Relaxed crystal structures

TlCdBrF2 (P4mm), relaxed in rev-vdW-DF2:
{"group": "P4mm", "cell": {"a": 4.223, "c": 6.786}, "sites": [["Tl", "1a", 0, 0, 0], ["Cd", "1b", 0.5, 0.5, 0.3786], ["Br", "1b", 0.5, 0.5, 0.7587], ["F", "2c", 0.5, 0, 0.265]]}

TlBr (Fm-3m), relaxed in rev-vdW-DF2:
{"group": "Fm-3m", "cell": {"a": 6.649}, "sites": [["Tl", "4a", 0, 0, 0], ["Br", "4b", 0.5, 0.5, 0.5]]}

Tl2BrF (R-3m), relaxed in rev-vdW-DF2:
{"group": "R-3m", "cell": {"a": 4.282, "c": 21.277}, "sites": [["F", "3a", 0, 0, 0], ["Br", "3b", 0, 0, 0.5], ["Tl", "6c", 0, 0, 0.2676]]}

TlF (P-43m), relaxed in rev-vdW-DF2:
{"group": "P-43m", "cell": {"a": 5.608}, "sites": [["Tl", "4e", 0.2521, 0.2521, 0.2521], ["F", "4e", 0.7914, 0.7914, 0.7914]]}

Tl2BrF (I-4m2), relaxed in rev-vdW-DF2:
{"group": "I-4m2", "cell": {"a": 4.038, "c": 14.37}, "sites": [["Br", "2a", 0, 0, 0], ["F", "2c", 0, 0.5, 0.25], ["Tl", "4e", 0, 0, 0.3671]]}

Tl2BrF (I4/mcm), relaxed in rev-vdW-DF2:
{"group": "I4/mcm", "cell": {"a": 7.767, "c": 7.365}, "sites": [["Br", "4a", 0, 0, 0.25], ["F", "4b", 0, 0.5, 0.25], ["Tl", "8h", 0.1728, 0.6728, 0]]}

TlF (I41/amd), relaxed in rev-vdW-DF2:
{"group": "I4_1/amd", "origin": 2, "cell": {"a": 3.769, "c": 26.051}, "sites": [["Tl", "8e", 0, 0.25, 0.0652], ["F", "8e", 0, 0.25, 0.1601]]}

TlBr (Cmcm), relaxed in rev-vdW-DF2:
{"group": "Cmcm", "cell": {"a": 4.35, "b": 12.353, "c": 5.011}, "sites": [["Tl", "4c", 0, 0.3882, 0.25], ["Br", "4c", 0, 0.1336, 0.25]]}
